Relaxed point defects in ZnMg2S3 (Cmc21)

Each is one defect in a periodic cell, named by the atoms that it adds and removes. Nearby atoms may have rearranged, and its site needn't be the most stable one. Unless it was free, the lattice is the bulk crystal's, which may come from another functional.

One interstitial Zn atom (Mg24S36Zn13, charge +2), relaxed in r2SCAN:
73
Lattice="11.8707 0 0 0 0 -12.7754 5.9353 10.274 -6.3877" pbc="T T T"
S 5.973 9.204 -16.83
S 9.968 9.046 -16.713
S 13.777 9.109 -16.728
Mg 7.911 7.972 -15.95
Mg 15.847 8.033 -16.009
Zn 11.891 7.937 -15.945
S 5.898 4.485 -13.555
S 11.88 7.908 -13.607
S 15.895 8.167 -13.564
S 4.002 1.19 -13.483
S 9.972 4.602 -13.514
S 13.822 4.583 -13.476
S 7.856 8.024 -13.512
Mg 3.966 5.866 -12.968
Mg 1.842 2.201 -12.928
Zn 6 2.243 -12.895
Mg 9.899 2.284 -12.794
Mg 7.91 5.694 -12.789
Zn 11.874 5.733 -12.76
Zn 5.982 9.189 -12.775
Mg 13.8 9.158 -12.779
Mg 9.919 9.083 -12.732
Zn 3.964 3.409 -11.177
S 2.082 2.326 -10.402
S 5.901 2.379 -10.417
S 4.034 5.601 -10.41
S 11.85 5.801 -10.416
S 5.949 9.179 -10.439
S 9.966 2.28 -10.335
S 7.874 5.684 -10.333
S 9.962 9.101 -10.291
S 13.785 9.082 -10.332
Mg 7.953 1.122 -9.571
Mg 7.912 8.014 -9.56
Zn 11.868 7.978 -9.551
Mg 15.847 8.068 -9.586
Zn 11.664 0.986 -9.495
Mg 9.918 4.609 -9.537
Mg 13.729 4.658 -9.476
Mg 3.995 0.992 -9.449
Zn 6.074 4.619 -9.436
S 11.903 1.111 -7.227
S 5.923 4.504 -7.161
S 11.862 7.906 -7.216
S 15.882 7.981 -7.155
S 4.02 1.157 -7.06
S 7.838 1.209 -7.149
S 9.962 4.614 -7.105
S 13.789 4.6 -7.082
S 7.841 8.016 -7.119
Mg 9.906 2.287 -6.384
Zn 5.917 9.115 -6.408
Mg 9.905 9.094 -6.384
Mg 13.826 9.078 -6.398
Mg 1.983 2.283 -6.325
Zn 5.933 2.305 -6.347
Mg 3.96 5.693 -6.321
Mg 7.909 5.698 -6.341
Zn 11.865 5.739 -6.338
S 5.939 2.357 -4.007
S 11.882 5.765 -4.002
S 1.91 2.237 -3.882
S 9.957 2.239 -3.948
S 4.031 5.681 -3.876
S 7.841 5.651 -3.898
Mg 7.907 1.145 -3.221
Zn 11.849 1.09 -3.223
Mg 3.984 1.152 -3.192
Zn 5.94 4.528 -3.165
Mg 9.917 4.566 -3.191
Mg 13.835 4.574 -3.178
S 11.785 1.01 -0.872
S 7.875 1.139 -0.759

S in place of one Mg atom (Mg23S37Zn12, charge +1, atomic moments summing to 0.7 μB), relaxed in r2SCAN:
72
Lattice="11.8707 0 0 0 0 -12.7754 5.9353 10.274 -6.3877" pbc="T T T"
S 5.935 9.237 -16.791
S 9.97 9.091 -16.709
S 13.789 9.099 -16.704
Mg 7.905 8.028 -15.962
Zn 11.877 7.971 -15.97
Mg 15.841 8.018 -15.95
S 13.553 4.439 -13.65
S 5.896 4.472 -13.625
S 11.898 7.881 -13.618
S 9.86 4.641 -13.531
S 15.856 7.942 -13.499
S 7.832 8.04 -13.518
S 1.626 2.436 -12.96
Zn 5.972 2.289 -12.768
Mg 3.951 5.608 -12.759
Mg 7.806 5.726 -12.762
Zn 5.901 9.12 -12.762
Mg 9.921 9.102 -12.798
Mg 13.834 9.118 -12.765
Mg 9.827 2.368 -12.711
Zn 11.683 5.776 -12.702
S 5.972 2.366 -10.427
S 11.879 5.767 -10.405
S 9.976 9.073 -10.358
S 5.931 9.205 -10.408
S 9.974 2.265 -10.302
S 3.997 5.66 -10.33
S 7.836 5.692 -10.319
S 13.788 9.094 -10.322
S 1.935 2.252 -10.042
Mg 4.035 1.143 -9.583
Mg 7.909 1.158 -9.574
Zn 5.935 4.541 -9.575
Mg 9.892 4.598 -9.567
Mg 7.915 8.023 -9.601
Zn 11.875 7.971 -9.575
Mg 15.84 8 -9.599
Zn 11.869 1.135 -9.51
Mg 13.831 4.596 -9.496
S 11.815 1.039 -7.174
S 5.931 4.514 -7.232
S 11.902 7.915 -7.232
S 4.082 1.148 -7.135
S 7.847 1.167 -7.132
S 9.95 4.624 -7.126
S 13.805 4.639 -7.058
S 7.879 8.065 -7.146
S 15.941 8.102 -7.137
Mg 1.988 2.236 -6.536
Zn 5.949 2.327 -6.382
Mg 9.876 2.293 -6.397
Mg 4.006 5.743 -6.379
Mg 7.889 5.716 -6.401
Zn 11.857 5.751 -6.379
Mg 9.955 9.118 -6.375
Mg 13.84 9.129 -6.376
Zn 6.001 9.075 -6.307
S 1.979 2.194 -4.049
S 5.972 2.375 -4.044
S 7.822 5.709 -3.952
S 11.847 5.787 -4.032
S 9.949 2.283 -3.945
S 4.021 5.694 -3.923
Mg 13.823 4.524 -3.461
Zn 11.899 1.168 -3.431
Mg 4.039 1.126 -3.234
Mg 7.905 1.15 -3.203
Zn 5.94 4.545 -3.196
Mg 9.87 4.616 -3.214
S 11.9 1.295 -0.939
S 4.172 1.109 -0.811
S 7.9 1.171 -0.755

Zn in place of one S atom (Mg24S35Zn13, charge +2), relaxed in r2SCAN:
72
Lattice="11.8707 0 0 0 0 -12.7754 5.9353 10.274 -6.3877" pbc="T T T"
S 5.964 9.212 -16.794
S 9.948 9.108 -16.722
S 13.8 9.108 -16.711
Zn 11.887 7.981 -15.964
Mg 15.843 7.994 -15.96
Mg 7.919 7.98 -15.935
Mg 2.012 2.302 -13.962
S 5.935 4.499 -13.616
S 11.871 7.934 -13.624
S 9.955 4.608 -13.513
S 13.787 4.65 -13.539
S 7.846 8.027 -13.504
S 15.901 8.041 -13.515
Zn 5.95 2.332 -12.794
Mg 9.886 2.29 -12.799
Mg 3.993 5.705 -12.787
Mg 7.892 5.694 -12.773
Zn 11.846 5.754 -12.796
Mg 9.908 9.091 -12.765
Mg 13.833 9.12 -12.775
Zn 5.94 9.12 -12.731
Zn 1.609 2.042 -10.877
S 5.939 2.387 -10.437
S 11.872 5.765 -10.437
S 5.965 9.198 -10.391
S 9.978 2.277 -10.328
S 4.048 5.672 -10.33
S 7.858 5.663 -10.325
S 9.965 9.061 -10.329
S 13.796 9.085 -10.325
Mg 7.892 1.166 -9.603
Mg 7.914 7.978 -9.563
Zn 11.883 7.968 -9.579
Mg 15.862 8.018 -9.583
Mg 4.233 1.04 -9.454
Zn 5.965 4.557 -9.542
Mg 9.908 4.613 -9.543
Mg 13.852 4.865 -9.459
Zn 11.504 0.909 -9.355
S 7.846 1.172 -7.157
S 5.94 4.488 -7.219
S 11.882 7.904 -7.237
S 11.875 1.078 -7.132
S 4.001 1.188 -7.07
S 9.957 4.593 -7.113
S 13.789 4.57 -7.078
S 7.85 8.017 -7.12
S 15.894 8.031 -7.132
Zn 5.967 2.323 -6.369
Mg 9.865 2.282 -6.352
Mg 4.004 5.705 -6.386
Mg 7.896 5.687 -6.375
Zn 11.846 5.743 -6.374
Zn 5.942 9.118 -6.391
Mg 9.915 9.089 -6.405
Mg 13.83 9.112 -6.386
Mg 1.97 2.272 -6.277
S 5.996 2.372 -4.036
S 4.064 5.694 -3.954
S 11.849 5.809 -4.043
S 9.959 2.263 -3.911
S 7.856 5.678 -3.932
S 1.949 2.262 -3.751
Mg 4.127 1.085 -3.232
Mg 7.917 1.135 -3.177
Zn 11.778 1.068 -3.167
Zn 5.959 4.549 -3.177
Mg 9.906 4.599 -3.182
Mg 13.846 4.737 -3.237
S 4.058 1.149 -0.754
S 11.872 1.067 -0.768
S 7.849 1.169 -0.731

Zn in place of one S atom (Mg24S35Zn13, charge +1, atomic moments summing to 0.4 μB), loosely relaxed in r2SCAN:
72
Lattice="11.8707 0 0 0 0 -12.7754 5.9353 10.274 -6.3877" pbc="T T T"
S 5.87 9.048 -16.795
S 9.902 9.144 -16.709
S 13.749 9.093 -16.711
Zn 11.829 7.991 -15.968
Mg 15.77 7.946 -15.946
Mg 7.876 7.971 -15.946
Mg 2.024 2.345 -13.783
S 5.942 4.503 -13.627
S 13.789 4.72 -13.583
S 11.837 7.945 -13.624
S 7.866 1.178 -13.506
S 9.97 4.589 -13.511
S 7.828 8.014 -13.505
S 15.876 8.043 -13.504
Zn 5.97 2.338 -12.782
Mg 4.008 5.716 -12.781
Mg 7.909 5.685 -12.773
Zn 11.839 5.769 -12.774
Mg 9.875 9.117 -12.785
Mg 13.808 9.12 -12.773
Mg 9.91 2.274 -12.735
Zn 5.923 9.133 -12.725
Zn 1.633 2.223 -10.538
S 5.958 2.378 -10.432
S 11.916 5.766 -10.428
S 5.981 9.209 -10.383
S 9.988 2.218 -10.291
S 7.913 5.65 -10.325
S 4.149 5.763 -10.344
S 9.966 9.072 -10.343
S 13.784 9.102 -10.324
Mg 7.908 1.15 -9.587
Zn 6.002 4.556 -9.567
Mg 9.96 4.554 -9.563
Mg 13.976 4.767 -9.599
Mg 7.923 7.97 -9.571
Zn 11.88 7.962 -9.579
Mg 15.865 8.066 -9.577
Zn 11.775 0.878 -9.466
Mg 4.125 1.135 -9.502
S 5.941 4.494 -7.234
S 13.788 4.571 -7.152
S 11.861 7.917 -7.236
S 11.856 1.05 -7.14
S 3.972 1.211 -7.089
S 7.824 1.17 -7.142
S 9.959 4.583 -7.122
S 7.85 8.007 -7.127
S 15.875 8.04 -7.138
Zn 5.939 2.323 -6.385
Mg 9.875 2.257 -6.375
Mg 3.982 5.704 -6.426
Mg 7.903 5.679 -6.378
Zn 11.865 5.732 -6.419
Zn 5.938 9.097 -6.355
Mg 9.895 9.101 -6.389
Mg 13.816 9.117 -6.384
Mg 1.922 2.279 -6.292
S 11.828 5.818 -4.071
S 5.98 2.367 -4.045
S 4.033 5.657 -3.986
S 9.973 2.246 -3.921
S 7.863 5.654 -3.931
S 1.94 2.269 -3.745
Mg 13.814 4.717 -3.262
Mg 4.095 1.099 -3.228
Mg 7.916 1.152 -3.178
Zn 5.941 4.548 -3.194
Mg 9.914 4.576 -3.185
Zn 11.812 1.075 -3.131
S 4.083 1.155 -0.761
S 11.886 1.055 -0.75
